Relaxed structures: Fm-3m Co2FeSi(111) on Fm-3m Rb2PbCl6(111)

3 cells of Co2FeSi(111) on 1 of Rb2PbCl6(111), with [11-2] along [10-1]; the film is strained by +4.8% and +4.8% in the plane and −5.3% along its normal. The learned potential PET-MAD placed the film on the substrate, for up to three pairs of terminations. DFT then relaxed up to 6 Å on each side of the interface, with the rest of the substrate held and the rest of the film rigid, and the same atoms of each slab alone.

The interface (24 Cl, 24 Co, 12 Fe, 4 Pb, 8 Rb and 12 Si atoms), relaxed in r2SCAN+rVV10:
84
Lattice="7.1708 0 0 -3.5854 6.2101 0 0 0 50.4" pbc="T T F"
Cl 1.812 1.059 7.361
Cl 5.348 1.053 7.372
Cl 3.582 4.119 7.358
Rb 0.001 4.142 7.631
Pb 0.003 0.004 8.776
Cl -0.001 2.054 10.298
Rb 3.586 2.073 10.341
Cl -1.809 5.188 10.295
Cl 1.814 5.186 10.295
Rb 0 0 13.248
Cl 3.585 0.002 13.249
Cl 1.794 3.104 13.249
Cl 5.377 3.104 13.249
Pb 3.585 2.07 14.712
Cl 1.794 1.036 16.174
Cl 5.377 1.036 16.174
Rb 0 4.14 16.175
Cl 3.585 4.138 16.174
Cl 0 2.071 19.104
Rb 3.585 2.07 19.103
Cl -1.791 5.174 19.104
Cl 1.791 5.174 19.104
Pb 0 4.14 20.566
Rb 0 0 22.03
Cl -1.791 3.106 22.029
Cl 1.791 3.106 22.029
Cl 0 6.208 22.029
Rb 0.001 4.141 24.683
Cl 1.942 0.774 25.13
Cl 5.532 1.296 25.125
Cl 3.285 4.144 25.128
Pb 0 0.002 26.711
Rb 3.589 2.072 27.504
Cl 0.785 2.228 29
Cl -2.048 4.423 29
Cl 1.266 5.777 29.004
Fe 4.843 0.089 31.128
Fe 1.236 1.988 31.127
Fe 4.685 4.162 31.127
Co 0.002 4.151 31.946
Co 0.003 0.011 31.977
Co 3.588 2.081 31.956
Si 2.407 0.002 32.537
Si -1.193 2.096 32.536
Si 2.379 4.142 32.536
Co 4.778 0.009 33.453
Co 1.199 2.089 33.453
Co -2.381 4.149 33.453
Fe 0.004 0.013 34.242
Fe 3.589 2.083 34.244
Fe 0.004 4.153 34.22
Co 2.395 0.013 34.974
Co -1.192 2.083 34.974
Co 2.393 4.153 34.974
Si 4.785 0.013 35.771
Si 1.199 2.086 35.771
Si -2.384 4.155 35.771
Co 0.004 0.012 36.611
Co 3.589 2.082 36.611
Co 0.004 4.152 36.611
Fe 2.394 0.012 37.375
Fe -1.192 2.082 37.375
Fe 2.394 4.152 37.375
Co 4.784 0.012 38.139
Co 1.199 2.082 38.139
Co -2.387 4.152 38.139
Si 0.004 0.012 38.903
Si 3.589 2.082 38.903
Si 0.004 4.152 38.903
Co 2.394 0.012 39.667
Co -1.192 2.082 39.667
Co 2.394 4.152 39.667
Fe 4.784 0.012 40.431
Fe 1.199 2.082 40.431
Fe -2.387 4.152 40.431
Co 0.004 0.012 41.195
Co 3.589 2.082 41.195
Co 0.004 4.152 41.195
Si 2.394 0.012 41.959
Si -1.192 2.082 41.959
Si 2.394 4.152 41.959
Co 4.784 0.012 42.723
Co 1.199 2.082 42.723
Co -2.387 4.152 42.723

The slab of Fm-3m Rb2PbCl6(111) alone (24 Cl, 4 Pb and 8 Rb atoms), relaxed in r2SCAN+rVV10:
36
Lattice="7.1708 0 0 -3.5854 6.2101 0 0 0 33.6" pbc="T T F"
Cl 1.812 1.059 6.525
Cl 5.348 1.053 6.536
Cl 3.582 4.119 6.522
Rb 0.001 4.142 6.795
Pb 0.003 0.004 7.94
Cl -0.001 2.054 9.462
Rb 3.586 2.073 9.505
Cl -1.809 5.188 9.459
Cl 1.814 5.186 9.459
Rb 0 0 12.412
Cl 3.585 0.002 12.413
Cl 1.794 3.104 12.413
Cl 5.377 3.104 12.413
Pb 3.585 2.07 13.875
Cl 1.794 1.036 15.338
Cl 5.377 1.036 15.338
Rb 0 4.14 15.339
Cl 3.585 4.138 15.338
Cl 0 2.071 18.268
Rb 3.585 2.07 18.267
Cl -1.791 5.174 18.268
Cl 1.791 5.174 18.268
Pb 0 4.14 19.73
Rb 0 0 21.194
Cl -1.791 3.106 21.193
Cl 1.791 3.106 21.193
Cl 0 6.208 21.193
Cl 1.77 1.023 24.143
Cl 5.395 1.023 24.145
Rb 0.004 4.136 24.098
Cl 3.584 4.162 24.14
Pb 3.583 6.208 25.667
Rb 3.577 2.066 26.801
Cl -0.004 2.097 27.078
Cl -1.771 5.158 27.076
Cl 1.76 5.152 27.067

The strained slab of Fm-3m Co2FeSi(111) alone (24 Co, 12 Fe and 12 Si atoms), relaxed in r2SCAN+rVV10:
48
Lattice="7.1708 0 0 -3.5854 6.2101 0 0 0 25.6" pbc="T T F"
Fe 4.783 0.012 7.028
Fe 1.197 2.082 7.028
Fe -2.388 4.152 7.028
Co 0.003 0.013 7.757
Co 3.588 2.083 7.757
Co 0.003 4.153 7.757
Si 2.394 0.014 8.242
Si -1.192 2.084 8.242
Si 2.394 4.154 8.242
Co 4.783 0.013 9.272
Co 1.198 2.083 9.272
Co -2.387 4.153 9.272
Fe 0.004 0.014 10.053
Fe 3.589 2.084 10.053
Fe 0.004 4.154 10.053
Co 2.394 0.014 10.772
Co -1.191 2.084 10.772
Co 2.394 4.154 10.772
Si 4.784 0.014 11.595
Si 1.199 2.084 11.595
Si -2.387 4.154 11.595
Co 0.003 0.013 12.418
Co 3.588 2.083 12.418
Co 0.003 4.153 12.418
Fe 2.393 0.013 13.182
Fe -1.192 2.083 13.182
Fe 2.393 4.153 13.182
Co 4.783 0.013 13.946
Co 1.198 2.083 13.946
Co -2.387 4.153 13.946
Si 0.003 0.013 14.71
Si 3.588 2.083 14.71
Si 0.003 4.153 14.71
Co 2.393 0.013 15.474
Co -1.192 2.083 15.474
Co 2.393 4.153 15.474
Fe 4.783 0.013 16.238
Fe 1.198 2.083 16.238
Fe -2.387 4.153 16.238
Co 0.003 0.013 17.002
Co 3.588 2.083 17.002
Co 0.003 4.153 17.002
Si 2.393 0.013 17.766
Si -1.192 2.083 17.766
Si 2.393 4.153 17.766
Co 4.783 0.013 18.53
Co 1.198 2.083 18.53
Co -2.387 4.153 18.53

The interface (24 Cl, 24 Co, 12 Fe, 4 Pb, 8 Rb and 12 Si atoms), relaxed in r2SCAN+rVV10:
84
Lattice="7.1708 0 0 -3.5854 6.2101 0 0 0 48" pbc="T T F"
Cl 1.812 1.059 6.579
Cl 5.348 1.053 6.589
Cl 3.582 4.119 6.576
Rb 0.001 4.142 6.848
Pb 0.003 0.004 7.994
Cl -0.001 2.054 9.515
Cl -1.809 5.188 9.512
Cl 1.814 5.186 9.513
Rb 3.586 2.073 9.559
Rb 0 0 12.465
Cl 3.585 0.002 12.466
Cl 1.794 3.104 12.466
Cl 5.377 3.104 12.466
Pb 3.585 2.07 13.929
Cl 1.794 1.036 15.392
Cl 5.377 1.036 15.392
Rb 0 4.14 15.393
Cl 3.585 4.138 15.392
Cl 0 2.071 18.321
Rb 3.585 2.07 18.32
Cl -1.791 5.174 18.321
Cl 1.791 5.174 18.321
Pb 0 4.14 19.784
Rb 0 0 21.248
Cl -1.791 3.106 21.247
Cl 1.791 3.106 21.247
Cl 0 6.208 21.247
Rb -0.006 4.131 23.806
Cl 1.995 0.716 24.481
Cl 5.527 1.359 24.483
Cl 3.204 4.095 24.498
Pb 3.577 6.202 25.964
Rb 3.576 2.049 26.914
Cl 0.627 2.149 28.429
Cl -2.049 4.562 28.426
Cl 1.391 5.67 28.428
Co -1.142 2.067 29.98
Co 2.324 4.167 29.98
Co -1.227 6.122 29.98
Fe 4.759 0.007 30.748
Fe 1.208 2.042 30.749
Fe 4.746 4.101 30.747
Co 3.571 2.05 31.427
Co -0.015 4.119 31.513
Co 3.57 6.189 31.503
Si 5.965 2.05 32.249
Si 2.372 4.122 32.249
Si -1.21 6.187 32.248
Co 1.187 2.048 33.082
Co 4.761 4.115 33.081
Co 1.178 6.196 33.082
Fe 3.571 2.05 33.827
Fe -0.015 4.12 33.843
Fe 3.571 6.19 33.841
Co 5.957 2.049 34.603
Co 2.378 4.116 34.603
Co -1.208 6.194 34.603
Si 1.18 2.05 35.452
Si 4.766 4.12 35.452
Si 1.18 6.19 35.452
Co 3.571 2.05 36.216
Co -0.015 4.12 36.216
Co 3.571 6.19 36.216
Fe 5.961 2.05 36.98
Fe 2.376 4.12 36.98
Fe -1.21 6.19 36.98
Co 1.18 2.05 37.744
Co 4.766 4.12 37.744
Co 1.18 6.19 37.744
Si 3.571 2.05 38.508
Si -0.015 4.12 38.508
Si 3.571 6.19 38.508
Co 5.961 2.05 39.272
Co 2.376 4.12 39.272
Co -1.21 6.19 39.272
Fe 1.18 2.05 40.036
Fe 4.766 4.12 40.036
Fe 1.18 6.19 40.036
Co 3.571 2.05 40.8
Co -0.015 4.12 40.8
Co 3.571 6.19 40.8
Si 5.961 2.05 41.564
Si 2.376 4.12 41.564
Si -1.21 6.19 41.564

The strained slab of Fm-3m Co2FeSi(111) alone (24 Co, 12 Fe and 12 Si atoms), relaxed in r2SCAN+rVV10:
48
Lattice="7.1708 0 0 -3.5854 6.2101 0 0 0 25.6" pbc="T T F"
Co 5.959 2.047 7.006
Co 2.374 4.117 7.006
Co -1.212 6.187 7.006
Fe 1.179 2.047 7.733
Fe 4.764 4.117 7.733
Fe 1.179 6.187 7.733
Co 3.569 2.047 8.401
Co -0.017 4.117 8.401
Co 3.569 6.187 8.401
Si 5.959 2.046 9.247
Si 2.373 4.116 9.247
Si -1.212 6.186 9.247
Co 1.179 2.048 10.069
Co 4.765 4.118 10.069
Co 1.179 6.188 10.069
Fe 3.57 2.048 10.785
Fe -0.016 4.118 10.785
Fe 3.57 6.188 10.785
Co 5.96 2.048 11.58
Co 2.375 4.118 11.58
Co -1.211 6.188 11.58
Si 1.179 2.048 12.418
Si 4.765 4.118 12.418
Si 1.179 6.188 12.418
Co 3.57 2.048 13.182
Co -0.016 4.118 13.182
Co 3.57 6.188 13.182
Fe 5.96 2.048 13.946
Fe 2.374 4.118 13.946
Fe -1.211 6.188 13.946
Co 1.179 2.048 14.71
Co 4.765 4.118 14.71
Co 1.179 6.188 14.71
Si 3.57 2.048 15.474
Si -0.016 4.118 15.474
Si 3.57 6.188 15.474
Co 5.96 2.048 16.238
Co 2.374 4.118 16.238
Co -1.211 6.188 16.238
Fe 1.179 2.048 17.002
Fe 4.765 4.118 17.002
Fe 1.179 6.188 17.002
Co 3.57 2.048 17.766
Co -0.016 4.118 17.766
Co 3.57 6.188 17.766
Si 5.96 2.048 18.53
Si 2.374 4.118 18.53
Si -1.211 6.188 18.53

The interface (24 Cl, 24 Co, 12 Fe, 4 Pb, 8 Rb and 12 Si atoms), relaxed in r2SCAN+rVV10:
84
Lattice="7.1708 0 0 -3.5854 6.2101 0 0 0 50.4" pbc="T T F"
Cl 1.812 1.059 7.287
Cl 5.348 1.053 7.297
Cl 3.582 4.119 7.283
Rb 0.001 4.142 7.556
Pb 0.003 0.004 8.701
Cl -0.001 2.054 10.223
Cl -1.809 5.188 10.22
Cl 1.814 5.186 10.221
Rb 3.586 2.073 10.266
Rb 0 0 13.173
Cl 3.585 0.002 13.174
Cl 1.794 3.104 13.174
Cl 5.377 3.104 13.174
Pb 3.585 2.07 14.637
Cl 1.794 1.036 16.099
Cl 5.377 1.036 16.099
Rb 0 4.14 16.101
Cl 3.585 4.138 16.099
Cl 0 2.071 19.029
Rb 3.585 2.07 19.028
Cl -1.791 5.174 19.029
Cl 1.791 5.174 19.029
Pb 0 4.14 20.492
Rb 0 0 21.955
Cl -1.791 3.106 21.954
Cl 1.791 3.106 21.954
Cl 0 6.208 21.954
Rb -0.008 4.151 24.538
Cl 1.564 1.397 25.346
Cl 3.984 4.163 25.346
Cl 5.163 0.676 25.385
Pb 0.001 0.008 26.899
Rb 3.565 2.096 27.72
Cl -0.949 2.141 29.494
Cl 2.214 4.366 29.499
Cl -1.28 5.986 29.498
Si 2.374 0.006 31.648
Si -1.179 2.088 31.646
Si 2.374 4.177 31.648
Co 4.774 0.031 32.429
Co 1.2 2.09 32.428
Co 4.77 4.155 32.428
Fe 3.582 2.093 32.846
Fe -0.004 0.022 32.875
Fe -0.005 4.162 32.881
Co 2.392 0.02 33.908
Co -1.195 2.098 33.908
Co 2.386 4.168 33.908
Si 4.778 0.023 34.657
Si 1.192 2.092 34.657
Si -2.394 4.162 34.657
Co -0.004 0.021 35.425
Co 3.581 2.092 35.414
Co -0.004 4.161 35.426
Fe 2.385 0.021 36.201
Fe -1.2 2.09 36.201
Fe 2.386 4.16 36.201
Co 4.776 0.021 37.02
Co 1.191 2.091 37.02
Co -2.394 4.161 37.02
Si -0.004 0.021 37.783
Si 3.581 2.091 37.783
Si -0.004 4.161 37.783
Co 2.386 0.021 38.547
Co -1.199 2.091 38.547
Co 2.386 4.161 38.547
Fe 4.776 0.021 39.311
Fe 1.191 2.091 39.311
Fe -2.394 4.161 39.311
Co -0.004 0.021 40.075
Co 3.581 2.091 40.075
Co -0.004 4.161 40.075
Si 2.386 0.021 40.839
Si -1.199 2.091 40.839
Si 2.386 4.161 40.839
Co 4.776 0.021 41.603
Co 1.191 2.091 41.603
Co -2.394 4.161 41.603
Fe -0.004 0.021 42.367
Fe 3.581 2.091 42.367
Fe -0.004 4.161 42.367
Co 2.386 0.021 43.131
Co -1.199 2.091 43.131
Co 2.386 4.161 43.131

The strained slab of Fm-3m Co2FeSi(111) alone (24 Co, 12 Fe and 12 Si atoms), relaxed in r2SCAN+rVV10:
48
Lattice="7.1708 0 0 -3.5854 6.2101 0 0 0 25.6" pbc="T T F"
Si 2.394 0.03 7.077
Si -1.192 2.1 7.077
Si 2.394 4.17 7.077
Co 4.785 0.032 7.754
Co 1.2 2.102 7.754
Co -2.386 4.172 7.754
Fe 0.004 0.032 8.278
Fe 3.59 2.102 8.278
Fe 0.004 4.172 8.278
Co 2.395 0.032 9.317
Co -1.191 2.102 9.317
Co 2.395 4.172 9.317
Si 4.785 0.031 10.028
Si 1.199 2.101 10.028
Si -2.386 4.171 10.028
Co 0.003 0.029 10.814
Co 3.588 2.099 10.814
Co 0.003 4.169 10.814
Fe 2.393 0.029 11.615
Fe -1.193 2.099 11.615
Fe 2.393 4.168 11.615
Co 4.783 0.028 12.418
Co 1.198 2.098 12.418
Co -2.388 4.168 12.418
Si 0.002 0.028 13.182
Si 3.588 2.098 13.182
Si 0.002 4.168 13.182
Co 2.393 0.028 13.946
Co -1.193 2.098 13.946
Co 2.393 4.168 13.946
Fe 4.783 0.028 14.71
Fe 1.198 2.098 14.71
Fe -2.388 4.168 14.71
Co 0.002 0.028 15.474
Co 3.588 2.098 15.474
Co 0.002 4.168 15.474
Si 2.393 0.028 16.238
Si -1.193 2.098 16.238
Si 2.393 4.168 16.238
Co 4.783 0.028 17.002
Co 1.198 2.098 17.002
Co -2.388 4.168 17.002
Fe 0.002 0.028 17.766
Fe 3.588 2.098 17.766
Fe 0.002 4.168 17.766
Co 2.393 0.028 18.53
Co -1.193 2.098 18.53
Co 2.393 4.168 18.53
